Relaxed structures from a DFT study of an adatom of F on free-standing monolayer 1T-ZrS2

They can include metastable forms and reference structures, such as a clean host or a free molecule. Learned potentials proposed many of the starting structures, and made any amorphous part.

A slab (FS72Zr36, charge +2, net moment 1 μB), relaxed in rev-vdW-DF2:
109
Lattice="21.9866 0 0 -10.9933 19.041 0 0 0 19" pbc="T T F"
S 1.879 13.774 7.045
S 9.161 1.06 7.11
S 12.884 1.065 7.148
S 7.289 4.207 7.108
S 5.494 7.397 7.121
S -3.696 10.55 7.118
S -0.02 10.569 7.07
S 3.687 10.601 7.065
S 7.363 10.617 7.147
S -1.842 13.728 7.059
S 0.04 16.928 7.055
S 10.967 4.209 7.161
S 14.703 4.209 7.238
S -1.887 7.388 7.213
S 1.756 7.401 7.175
S 9.13 7.384 7.159
S 12.82 7.393 7.184
S 16.487 7.374 7.224
S 10.999 10.618 7.225
S 14.637 10.578 7.213
S -5.53 13.702 7.191
S 5.572 13.819 7.166
S -3.698 16.856 7.151
S 3.765 16.955 7.167
S 5.377 0.893 7.29
S 3.457 4.208 7.31
S 16.628 1.058 7.365
S 18.386 4.188 7.434
S -0.138 4.258 7.446
S 12.823 13.822 7.408
S 9.228 13.867 7.352
S -7.369 16.789 7.414
S 7.465 17.005 7.414
S 20.47 1.008 7.974
S 11.102 17.226 7.959
S 1.99 1.151 8.372
Zr 5.511 3.178 8.452
Zr 1.85 9.578 8.512
Zr 5.507 9.564 8.538
Zr 0.04 12.713 8.467
Zr 3.701 12.726 8.524
Zr -1.77 15.849 8.493
Zr 1.882 15.876 8.52
Zr -3.58 19.002 8.538
Zr 0.048 19.022 8.529
Zr 9.162 3.148 8.627
Zr 12.822 3.166 8.616
Zr 10.969 6.33 8.601
Zr 3.676 6.432 8.563
Zr 7.31 6.355 8.63
Zr 9.155 9.516 8.609
Zr 16.463 9.503 8.642
Zr -1.861 9.574 8.578
Zr -3.63 12.637 8.565
Zr 7.353 12.726 8.647
Zr 14.702 -0.001 8.653
Zr 14.626 6.34 8.664
Zr -0.113 6.539 8.743
Zr 12.806 9.493 8.654
Zr 14.646 12.636 8.739
Zr -5.386 15.668 8.715
Zr 5.543 15.891 8.704
Zr 16.465 3.179 8.798
Zr 18.268 6.363 8.763
Zr 10.988 12.666 8.775
Zr 18.382 0.013 8.962
Zr 1.593 3.619 9.006
Zr 9.207 15.906 8.95
Zr -7.058 18.607 8.974
Zr 20.074 3.218 9.129
Zr 12.824 15.776 9.095
Zr 0.033 0.015 10.048
S 3.345 1.921 9.953
S 7.246 2.103 10.001
S 10.961 2.072 10.038
S 5.455 5.214 10.009
S 3.666 8.536 10.004
S 7.285 8.452 10.039
S 5.463 11.63 10.025
S -1.772 11.673 10.008
S 1.841 11.679 9.964
S 0.039 14.796 9.957
S 3.63 14.788 10.034
S -1.771 17.941 9.987
S 1.807 17.951 10.023
S 14.574 2.097 10.14
S 9.122 5.262 10.055
S 12.776 5.272 10.08
S 10.959 8.427 10.075
S 14.645 8.456 10.108
S -3.656 8.552 10.105
S 0.012 8.635 10.088
S -5.416 11.602 10.093
S 9.113 11.571 10.129
S -3.511 14.734 10.068
S 16.425 5.338 10.195
S 12.839 11.556 10.176
S 7.249 14.732 10.212
S 5.39 17.944 10.217
S -1.875 5.529 10.306
S 1.85 5.644 10.289
S -7.141 14.653 10.277
S -5.182 17.816 10.262
S 18.177 2.159 10.413
S 10.97 14.658 10.391
S -8.753 17.711 10.639
S 8.837 17.786 10.613
S -0.028 2.596 10.665
F 0.048 0.015 11.955

A slab (FS72Zr36, charge +1), relaxed in rev-vdW-DF2:
109
Lattice="21.9866 0 0 -10.9933 19.041 0 0 0 19" pbc="T T F"
S 20.153 1.034 7.324
S 1.956 1.129 7.329
S 16.367 1.13 7.333
S 9.162 13.612 7.334
S 7.35 16.937 7.329
S 10.974 16.935 7.323
S 0.03 4.242 7.385
S 18.292 4.241 7.387
S -1.832 7.41 7.399
S 1.857 7.403 7.431
S 16.466 7.402 7.432
S -3.668 10.576 7.415
S 0.005 10.576 7.416
S 3.679 10.56 7.433
S 14.644 10.559 7.431
S -5.492 13.75 7.398
S 5.504 13.722 7.389
S 12.819 13.721 7.386
S -1.831 13.757 7.415
S 1.829 13.75 7.401
S -7.305 16.947 7.384
S -3.653 16.947 7.43
S -0.008 16.948 7.432
S 3.642 16.947 7.389
S 5.528 1.082 7.454
S 9.163 1.082 7.477
S 12.795 1.082 7.458
S 3.702 4.247 7.455
S 7.344 4.24 7.503
S 10.981 4.24 7.505
S 14.622 4.247 7.458
S 5.518 7.394 7.477
S 9.162 7.39 7.505
S 12.805 7.393 7.478
S 7.335 10.541 7.458
S 10.988 10.54 7.457
Zr 0.15 0.085 8.634
Zr 18.172 0.087 8.639
Zr 9.163 15.696 8.642
Zr -1.831 3.184 8.78
Zr -3.659 6.357 8.845
Zr -0.004 6.357 8.845
Zr -7.316 12.693 8.845
Zr 3.654 12.693 8.848
Zr -9.151 15.862 8.778
Zr -5.489 15.858 8.844
Zr 1.826 15.859 8.847
Zr 5.488 15.863 8.784
Zr 3.72 -0.001 8.886
Zr 7.344 0.002 8.913
Zr 10.978 0.002 8.916
Zr 14.602 0 8.888
Zr 1.859 3.221 8.884
Zr 5.512 3.182 8.94
Zr 12.812 3.183 8.944
Zr 16.464 3.222 8.888
Zr 3.674 6.359 8.914
Zr 14.65 6.36 8.916
Zr -5.492 9.523 8.875
Zr -1.832 9.525 8.864
Zr 1.829 9.523 8.876
Zr 5.491 9.507 8.916
Zr 9.162 9.505 8.944
Zr 12.833 9.507 8.915
Zr 7.301 12.648 8.889
Zr 11.023 12.647 8.888
Zr -3.659 12.692 8.863
Zr -0.003 12.692 8.865
Zr -1.832 15.863 8.875
Zr 9.162 3.178 8.969
Zr 7.333 6.345 8.968
Zr 10.99 6.345 8.969
S 9.163 17.987 10.046
S -0.014 2.063 10.223
S 18.339 2.064 10.226
S 7.368 14.849 10.229
S 10.958 14.851 10.228
S -9.215 17.997 10.224
S 5.55 17.997 10.228
S 3.646 2.105 10.343
S 14.677 2.105 10.347
S -1.831 5.255 10.277
S 1.809 5.289 10.337
S 16.515 5.291 10.339
S -3.656 8.454 10.315
S -0.007 8.454 10.315
S -5.499 11.648 10.314
S -1.832 11.637 10.317
S 1.836 11.647 10.316
S 5.485 11.657 10.34
S 9.162 11.659 10.347
S 12.839 11.657 10.338
S -7.357 14.827 10.276
S -3.675 14.808 10.314
S 0.011 14.808 10.316
S 3.694 14.827 10.281
S -5.507 17.963 10.337
S 1.844 17.963 10.34
S 7.322 2.099 10.394
S 11 2.1 10.396
S 5.48 5.291 10.394
S 9.161 5.289 10.423
S 12.844 5.292 10.397
S 3.649 8.472 10.359
S 7.319 8.476 10.396
S 11.006 8.477 10.396
S 14.675 8.473 10.359
S -1.833 17.965 10.358
F 9.177 17.988 11.677

A slab (FS72Zr36, net moment 1 μB), relaxed in rev-vdW-DF2:
109
Lattice="21.9866 0 0 -10.9933 19.041 0 0 0 19" pbc="T T F"
S 9.141 1.042 7.222
S 12.849 1.04 7.221
S 7.283 4.203 7.243
S 10.994 4.22 7.188
S 14.706 4.204 7.241
S 5.472 7.393 7.223
S 9.153 7.409 7.189
S 12.836 7.409 7.188
S 16.516 7.393 7.222
S -3.655 10.581 7.21
S 0.001 10.569 7.209
S 3.659 10.582 7.21
S 7.327 10.605 7.222
S 10.994 10.632 7.241
S 14.662 10.604 7.221
S -1.837 13.755 7.208
S 1.841 13.755 7.209
S 0.002 16.916 7.209
S -1.809 7.376 7.269
S 1.814 7.375 7.271
S -5.51 13.782 7.266
S 5.512 13.783 7.269
S -3.697 16.921 7.267
S 3.701 16.921 7.268
S 5.419 1.029 7.374
S 16.57 1.027 7.374
S 0.003 4.171 7.444
S 3.6 4.177 7.377
S 18.39 4.176 7.373
S 9.177 13.835 7.374
S 12.813 13.834 7.373
S -7.38 16.955 7.44
S 7.383 16.954 7.441
S 1.637 0.944 7.845
S 20.353 0.944 7.843
S 10.994 17.152 7.843
Zr 12.828 3.169 8.646
Zr 7.327 6.346 8.648
Zr 10.995 6.346 8.629
Zr 14.662 6.347 8.65
Zr 12.829 9.522 8.647
Zr 9.161 3.17 8.651
Zr -3.655 6.342 8.719
Zr 3.658 6.342 8.725
Zr -5.493 9.521 8.654
Zr -1.831 9.518 8.676
Zr 1.834 9.519 8.674
Zr 5.496 9.521 8.656
Zr 9.16 9.522 8.65
Zr -7.327 12.702 8.721
Zr -3.664 12.693 8.671
Zr 0.001 12.692 8.651
Zr 3.667 12.694 8.676
Zr 7.33 12.703 8.72
Zr -1.831 15.867 8.675
Zr 1.835 15.867 8.672
Zr -3.671 19.035 8.718
Zr 0.002 19.038 8.655
Zr 3.674 19.035 8.722
Zr 5.495 3.171 8.79
Zr 16.493 3.171 8.785
Zr 0.002 6.342 8.785
Zr 10.995 12.695 8.787
Zr -5.498 15.869 8.78
Zr 5.501 15.868 8.785
Zr -1.827 3.168 8.973
Zr 1.828 3.169 8.972
Zr -9.161 15.872 8.967
Zr 9.164 15.873 8.973
Zr -7.334 19.038 8.972
Zr 7.337 19.037 8.967
Zr 0.003 -0.002 9.876
S 10.996 2.117 10.103
S 9.174 5.295 10.093
S 12.816 5.294 10.092
S 10.996 8.449 10.092
S -3.671 8.496 10.136
S 3.673 8.498 10.137
S 7.333 8.461 10.104
S 14.657 8.461 10.104
S -5.468 11.612 10.135
S -1.821 11.642 10.119
S 1.823 11.641 10.12
S 5.472 11.612 10.136
S 0.002 14.797 10.119
S -1.796 17.971 10.135
S 1.8 17.971 10.136
S 7.386 2.119 10.169
S 14.604 2.121 10.168
S 5.532 5.334 10.17
S 16.459 5.333 10.167
S 0.001 8.521 10.162
S 9.14 11.585 10.168
S 12.851 11.585 10.167
S -3.613 14.779 10.159
S 3.615 14.78 10.161
S -1.863 5.419 10.277
S 1.865 5.419 10.28
S -7.229 14.716 10.275
S 7.233 14.717 10.277
S -5.366 17.943 10.275
S 5.37 17.944 10.277
S 3.762 2.169 10.364
S 18.227 2.17 10.361
S 10.996 14.699 10.362
S 0 2.51 10.58
S -8.814 17.782 10.578
S 8.819 17.785 10.579
F 21.985 -0.001 11.812

A slab (FS72Zr36, charge -1), relaxed in rev-vdW-DF2:
109
Lattice="21.9866 0 0 -10.9933 19.041 0 0 0 19" pbc="T T F"
S 9.14 1.044 7.23
S 12.846 1.044 7.229
S 7.285 4.208 7.248
S 10.993 4.224 7.197
S 14.7 4.208 7.245
S 5.472 7.396 7.232
S 9.152 7.411 7.198
S 12.833 7.411 7.196
S 16.514 7.396 7.23
S -3.655 10.585 7.222
S 0.001 10.574 7.225
S 3.656 10.585 7.224
S 7.325 10.606 7.232
S 10.993 10.629 7.246
S 14.661 10.605 7.229
S -1.837 13.756 7.224
S 1.838 13.756 7.225
S 0 16.917 7.222
S -1.813 7.382 7.278
S 1.814 7.382 7.279
S -5.508 13.783 7.276
S 5.509 13.782 7.278
S -3.695 16.923 7.277
S 3.696 16.922 7.276
S 5.427 1.033 7.37
S 16.56 1.033 7.366
S 0.002 4.184 7.43
S 3.607 4.186 7.371
S 18.38 4.187 7.367
S 9.172 13.827 7.368
S 12.814 13.826 7.366
S -7.371 16.953 7.428
S 7.372 16.951 7.428
S 1.639 0.948 7.822
S 20.348 0.948 7.82
S 10.993 17.151 7.82
Zr 10.993 6.349 8.64
Zr 10.993 -0.002 8.663
Zr 9.159 3.171 8.658
Zr 12.827 3.171 8.655
Zr -3.655 6.345 8.73
Zr 3.653 6.344 8.733
Zr 7.324 6.349 8.659
Zr 14.662 6.349 8.656
Zr -5.494 9.524 8.663
Zr -1.831 9.521 8.689
Zr 1.832 9.521 8.69
Zr 5.493 9.523 8.666
Zr 9.158 9.525 8.658
Zr 12.829 9.525 8.655
Zr -7.327 12.706 8.728
Zr -3.665 12.696 8.687
Zr 0 12.695 8.67
Zr 3.665 12.697 8.69
Zr 7.326 12.706 8.731
Zr -1.833 15.869 8.688
Zr 1.834 15.869 8.688
Zr -3.673 19.035 8.73
Zr 3.672 19.035 8.728
Zr 5.493 3.173 8.789
Zr 16.493 3.172 8.784
Zr 0 6.344 8.792
Zr 10.993 12.699 8.786
Zr -5.501 15.871 8.79
Zr 5.502 15.873 8.79
Zr 3.656 0 8.948
Zr 18.332 0.002 8.942
Zr -1.829 3.168 8.945
Zr 1.827 3.167 8.946
Zr -9.165 15.877 8.941
Zr 9.166 15.875 8.945
Zr 0.001 0.001 9.861
S 10.994 2.121 10.111
S 9.172 5.296 10.101
S 12.815 5.297 10.1
S -3.674 8.497 10.145
S 3.674 8.497 10.147
S 7.332 8.463 10.113
S 10.994 8.453 10.1
S 14.654 8.462 10.11
S -5.473 11.614 10.143
S -1.824 11.643 10.133
S 1.823 11.643 10.134
S 5.473 11.614 10.146
S 0 14.802 10.133
S -1.799 17.976 10.144
S 1.801 17.977 10.143
S 7.381 2.124 10.173
S 14.606 2.124 10.17
S 5.529 5.332 10.174
S 16.457 5.332 10.171
S 0 8.519 10.172
S 9.142 11.589 10.172
S 12.846 11.589 10.17
S -3.617 14.784 10.17
S 3.618 14.785 10.171
S 18.232 2.17 10.348
S -1.864 5.409 10.275
S 1.862 5.41 10.277
S -7.242 14.724 10.273
S 7.242 14.726 10.275
S 10.994 14.708 10.348
S -5.378 17.951 10.275
S 5.378 17.952 10.273
S 3.753 2.167 10.352
S -0.001 2.507 10.557
S -8.822 17.786 10.556
S 8.824 17.791 10.555
F 0.005 0.001 11.804
